Relaxed structures from a DFT study of CH3C(CH2)NC(CH3)N adsorbed on Al/Ni-terminated NiAl(110)

They can include metastable forms and reference structures, such as a clean host or a free molecule. Learned potentials proposed many of the starting structures, and made any amorphous part.

A slab (Al32C5H8N2Ni32), relaxed in rev-vdW-DF2 with the first 32 atoms held:
79
Lattice="9.9787 0 0 -3.3262 9.408 0 0 0 25" pbc="T T F"
Ni 0 0 6
Al 2.495 0 6
Ni 4.989 0 6
Al 7.484 0 6
Al -0.832 2.352 6
Ni 1.663 2.352 6
Al 4.158 2.352 6
Ni 6.652 2.352 6
Ni -1.663 4.704 6
Al 0.832 4.704 6
Ni 3.326 4.704 6
Al 5.821 4.704 6
Al -2.495 7.056 6
Ni 0 7.056 6
Al 2.495 7.056 6
Ni 4.989 7.056 6
Al 0.832 1.176 8.037
Ni 3.326 1.176 8.037
Al 5.821 1.176 8.037
Ni 8.316 1.176 8.037
Ni 0 3.528 8.037
Al 2.495 3.528 8.037
Ni 4.989 3.528 8.037
Al 7.484 3.528 8.037
Al -0.832 5.88 8.037
Ni 1.663 5.88 8.037
Al 4.158 5.88 8.037
Ni 6.653 5.88 8.037
Ni -1.663 8.232 8.037
Al 0.832 8.232 8.037
Ni 3.326 8.232 8.037
Al 5.821 8.232 8.037
Al 2.503 0.007 10.038
Ni 4.984 0.005 10.026
Al 4.151 2.339 10.021
Al 0.838 4.72 10.037
Ni 3.344 4.697 10.001
Ni 5.015 7.038 10.037
Ni 0.006 7.098 9.998
Al 2.502 7.059 10.037
Al 4.157 9.39 10.038
Ni 0.019 0.017 10.076
Al -0.826 2.345 10.091
Ni 1.64 2.344 10.082
Ni 6.658 2.344 10.055
Al 5.836 4.716 10.082
Al 7.48 7.025 10.08
Ni 8.287 4.645 10.151
Ni 4.96 3.473 11.931
Ni 8.203 1.065 12.028
Ni 3.346 1.183 11.977
Al -0.776 5.947 12.025
Ni 1.699 5.912 11.977
Ni -1.631 8.246 11.961
Ni 3.328 8.201 11.978
Al 2.563 3.557 12.134
Ni 0.164 3.661 12.057
Al 4.144 5.876 12.1
Al 5.832 8.195 12.12
Al 0.93 1.106 12.222
Al 5.791 1.131 12.167
Al 7.405 3.435 12.19
Ni 6.639 5.847 12.17
Al 0.848 8.239 12.171
N -0.455 2.024 13.118
C -0.562 3.053 13.996
N 8.162 3.681 13.998
H 5.705 4.56 14.302
C 6.484 5.329 14.292
C 7.806 4.866 14.544
H -0.243 5.834 14.805
H 6.198 6.247 14.81
H 1.211 2.412 15.001
C 0.37 3.093 15.184
C -1.22 5.74 15.308
H 0.772 4.088 15.399
H -1.648 6.743 15.427
H -0.174 2.737 16.077
H -1.037 5.319 16.311

A slab (Al32C5H8N2Ni32), relaxed in rev-vdW-DF2 with the first 32 atoms held:
79
Lattice="9.9787 0 0 -3.3262 9.408 0 0 0 25" pbc="T T F"
Ni 0 0 6
Al 2.495 0 6
Ni 4.989 0 6
Al 7.484 0 6
Al -0.832 2.352 6
Ni 1.663 2.352 6
Al 4.158 2.352 6
Ni 6.652 2.352 6
Ni -1.663 4.704 6
Al 0.832 4.704 6
Ni 3.326 4.704 6
Al 5.821 4.704 6
Al -2.495 7.056 6
Ni 0 7.056 6
Al 2.495 7.056 6
Ni 4.989 7.056 6
Al 0.832 1.176 8.037
Ni 3.326 1.176 8.037
Al 5.821 1.176 8.037
Ni 8.316 1.176 8.037
Ni 0 3.528 8.037
Al 2.495 3.528 8.037
Ni 4.989 3.528 8.037
Al 7.484 3.528 8.037
Al -0.832 5.88 8.037
Ni 1.663 5.88 8.037
Al 4.158 5.88 8.037
Ni 6.653 5.88 8.037
Ni -1.663 8.232 8.037
Al 0.832 8.232 8.037
Ni 3.326 8.232 8.037
Al 5.821 8.232 8.037
Ni 4.973 0.005 10.028
Al 4.162 2.354 10.038
Al 0.837 4.719 10.036
Ni 3.334 4.707 10.013
Al 5.818 4.704 10.047
Ni 4.989 7.046 10.011
Al 7.484 7.048 10.039
Ni -0.009 7.072 10.025
Al 2.492 7.058 10.048
Al -0.826 9.405 10.049
Al 4.149 9.398 10.04
Ni 0.017 0.024 10.078
Ni 1.652 2.328 10.07
Al -0.825 2.351 10.058
Ni 6.673 2.374 10.073
Ni 8.297 4.66 10.098
Ni 8.242 1.139 11.967
Ni 3.352 1.186 11.971
Ni 4.986 3.535 11.965
Ni 0.072 3.619 11.968
Ni 1.68 5.895 11.98
Ni 6.648 5.868 11.961
Ni -1.664 8.209 11.967
Ni 3.317 8.209 11.976
Al 5.808 1.16 12.14
Al 2.536 3.551 12.122
Al -0.822 5.899 12.134
Al 5.812 8.194 12.118
Al 4.164 5.88 12.158
Al 0.831 8.232 12.164
Al 0.94 1.102 12.258
Al 7.41 3.535 12.379
N -0.412 2.005 13.18
C -0.803 2.635 14.307
N 8.023 3.313 14.272
H 5.483 3.97 14.793
C 7.557 4.162 15.306
H 0.973 3.048 15.426
C 0.038 2.477 15.54
H -0.637 5.313 15.473
H 0.313 1.417 15.642
C 6.128 3.924 15.689
C -1.658 5.143 15.818
H 6.004 2.913 16.113
H -0.476 2.829 16.442
H 5.778 4.669 16.415
H -2.053 5.811 16.583

A slab (Al32C5H8N2Ni32), relaxed in rev-vdW-DF2 with the first 32 atoms held:
79
Lattice="9.9787 0 0 -3.3262 9.408 0 0 0 25" pbc="T T F"
Ni 0 0 6
Al 2.495 0 6
Ni 4.989 0 6
Al 7.484 0 6
Al -0.832 2.352 6
Ni 1.663 2.352 6
Al 4.158 2.352 6
Ni 6.652 2.352 6
Ni -1.663 4.704 6
Al 0.832 4.704 6
Ni 3.326 4.704 6
Al 5.821 4.704 6
Al -2.495 7.056 6
Ni 0 7.056 6
Al 2.495 7.056 6
Ni 4.989 7.056 6
Al 0.832 1.176 8.037
Ni 3.326 1.176 8.037
Al 5.821 1.176 8.037
Ni 8.316 1.176 8.037
Ni 0 3.528 8.037
Al 2.495 3.528 8.037
Ni 4.989 3.528 8.037
Al 7.484 3.528 8.037
Al -0.832 5.88 8.037
Ni 1.663 5.88 8.037
Al 4.158 5.88 8.037
Ni 6.653 5.88 8.037
Ni -1.663 8.232 8.037
Al 0.832 8.232 8.037
Ni 3.326 8.232 8.037
Al 5.821 8.232 8.037
Al 2.492 0.003 10.048
Ni 9.971 0.017 10.024
Al -0.825 2.349 10.048
Al 4.151 2.344 10.043
Ni 1.649 2.358 10.029
Al 0.837 4.707 10.038
Al -2.489 7.071 10.036
Ni 0.009 7.06 10.013
Al 2.492 7.055 10.046
Ni 1.662 9.399 10.011
Al 4.158 9.4 10.037
Ni 6.67 2.377 10.079
Ni 3.347 4.724 10.071
Al 5.828 4.703 10.059
Ni 8.306 4.68 10.069
Ni 4.971 7.01 10.104
Ni 3.317 1.153 11.976
Ni 8.314 1.151 11.964
Ni 0.029 3.539 11.97
Ni 4.912 3.505 11.973
Ni 1.661 5.889 11.966
Ni 6.733 5.971 11.969
Ni -1.646 8.247 11.98
Ni 3.321 8.219 11.956
Al 5.812 1.139 12.116
Al 2.482 3.515 12.145
Al -0.787 5.904 12.121
Al 5.832 8.253 12.134
Al 0.831 1.176 12.164
Al 0.837 8.234 12.157
Al 7.597 3.451 12.252
Al 4.08 5.884 12.388
N 6.243 4.339 13.182
C 5.911 5.043 14.282
N 4.753 5.721 14.268
H 2.282 6.574 14.816
C 4.382 6.676 15.244
H 7.737 5.497 15.313
H 6.243 7.718 15.272
C 6.803 4.941 15.488
H 7.073 3.885 15.632
C 2.956 6.566 15.692
C 5.223 7.644 15.653
H 2.787 5.61 16.212
H 6.327 5.342 16.39
H 2.679 7.395 16.356
H 4.896 8.395 16.371

A slab (Al32C5H8N2Ni32), relaxed in rev-vdW-DF2 with the first 32 atoms held:
79
Lattice="9.9787 0 0 -3.3262 9.408 0 0 0 25" pbc="T T F"
Ni 0 0 6
Al 2.495 0 6
Ni 4.989 0 6
Al 7.484 0 6
Al -0.832 2.352 6
Ni 1.663 2.352 6
Al 4.158 2.352 6
Ni 6.652 2.352 6
Ni -1.663 4.704 6
Al 0.832 4.704 6
Ni 3.326 4.704 6
Al 5.821 4.704 6
Al -2.495 7.056 6
Ni 0 7.056 6
Al 2.495 7.056 6
Ni 4.989 7.056 6
Al 0.832 1.176 8.037
Ni 3.326 1.176 8.037
Al 5.821 1.176 8.037
Ni 8.316 1.176 8.037
Ni 0 3.528 8.037
Al 2.495 3.528 8.037
Ni 4.989 3.528 8.037
Al 7.484 3.528 8.037
Al -0.832 5.88 8.037
Ni 1.663 5.88 8.037
Al 4.158 5.88 8.037
Ni 6.653 5.88 8.037
Ni -1.663 8.232 8.037
Al 0.832 8.232 8.037
Ni 3.326 8.232 8.037
Al 5.821 8.232 8.037
Al 7.49 0.003 10.038
Al 4.165 2.367 10.036
Ni 6.662 2.356 10.013
Al 9.145 2.35 10.046
Al 0.832 4.696 10.037
Ni 3.319 4.72 10.024
Al 5.818 4.707 10.048
Ni 8.316 4.694 10.011
Al 7.477 7.047 10.042
Al 2.501 7.053 10.048
Ni 4.975 7.062 10.029
Ni 0.021 0.02 10.071
Ni 1.646 2.306 10.103
Ni 0.017 7.08 10.078
Al -0.824 9.407 10.06
Ni 1.654 9.384 10.069
Ni 8.315 1.185 11.966
Ni 3.409 1.269 11.97
Ni -0.005 3.515 11.956
Ni 5.007 3.543 11.98
Ni 1.663 5.854 11.964
Ni 6.643 5.857 11.976
Ni -1.742 8.203 11.973
Ni 3.356 8.243 11.97
Al 5.867 1.199 12.122
Al 2.506 3.549 12.134
Al -0.84 5.842 12.117
Al 5.808 8.219 12.145
Al 7.491 3.529 12.157
Al 4.158 5.88 12.164
Al 0.945 8.154 12.25
Al 0.757 1.18 12.389
N -0.41 9.046 13.177
C 2.579 0.327 14.285
N 1.425 1.011 14.27
H 8.934 1.868 14.815
H 4.405 0.746 15.329
C 1.053 1.956 15.255
H 2.918 2.988 15.304
C 3.461 0.203 15.495
H 0.389 8.55 15.633
C -0.376 1.848 15.694
C 1.897 2.915 15.679
H 9.427 0.886 16.202
H 2.986 0.604 16.397
H -0.652 2.67 16.366
H 1.57 3.659 16.405

A slab (Al32C5H8N2Ni32), relaxed in rev-vdW-DF2 with the first 32 atoms held:
79
Lattice="9.9787 0 0 -3.3262 9.408 0 0 0 25" pbc="T T F"
Ni 0 0 6
Al 2.495 0 6
Ni 4.989 0 6
Al 7.484 0 6
Al -0.832 2.352 6
Ni 1.663 2.352 6
Al 4.158 2.352 6
Ni 6.652 2.352 6
Ni -1.663 4.704 6
Al 0.832 4.704 6
Ni 3.326 4.704 6
Al 5.821 4.704 6
Al -2.495 7.056 6
Ni 0 7.056 6
Al 2.495 7.056 6
Ni 4.989 7.056 6
Al 0.832 1.176 8.037
Ni 3.326 1.176 8.037
Al 5.821 1.176 8.037
Ni 8.316 1.176 8.037
Ni 0 3.528 8.037
Al 2.495 3.528 8.037
Ni 4.989 3.528 8.037
Al 7.484 3.528 8.037
Al -0.832 5.88 8.037
Ni 1.663 5.88 8.037
Al 4.158 5.88 8.037
Ni 6.653 5.88 8.037
Ni -1.663 8.232 8.037
Al 0.832 8.232 8.037
Ni 3.326 8.232 8.037
Al 5.821 8.232 8.037
Ni 1.687 2.347 10.029
Ni -1.647 4.706 10.023
Al 0.843 4.695 10.046
Ni 3.339 4.686 10.009
Al 5.841 4.7 10.017
Al -2.48 7.034 10.024
Al 2.495 7.03 10.032
Ni -0.004 7.052 10.044
Al 2.519 0.003 10.053
Al -0.813 2.349 10.069
Al 4.153 2.332 10.079
Ni 6.672 2.334 10.064
Ni 5.026 7.06 10.057
Ni 1.687 9.396 10.136
Al 4.168 9.4 10.068
Ni 6.629 9.388 10.071
Ni 5.03 3.598 11.937
Ni -1.636 8.174 11.921
Ni 0.066 3.543 11.988
Ni 1.677 5.849 11.984
Ni 6.677 5.836 11.962
Ni 3.305 8.104 11.961
Ni 3.335 1.111 12.074
Al 0.873 1.178 12.081
Ni 8.391 1.22 12.064
Al 5.795 1.307 12.123
Al 2.538 3.521 12.145
Al 7.54 3.549 12.136
Al 4.169 5.84 12.133
Al -0.807 5.855 12.176
Al 5.984 8.126 12.208
Al 0.848 8.177 12.226
N 4.627 8.949 13.18
N 6.129 0.755 13.949
H 3.495 1.084 13.931
C 7.552 0.507 14.001
C 3.88 0.033 14.102
C 1.907 9.39 14.562
H -0.181 8.871 14.679
H 9.405 0.88 15.024
C 8.327 1.015 15.183
H 3.26 7.901 15.348
H 8.12 2.081 15.355
C 2.311 8.393 15.608
H 1.537 7.625 15.723
H 8.033 0.463 16.094
H 2.438 8.899 16.579
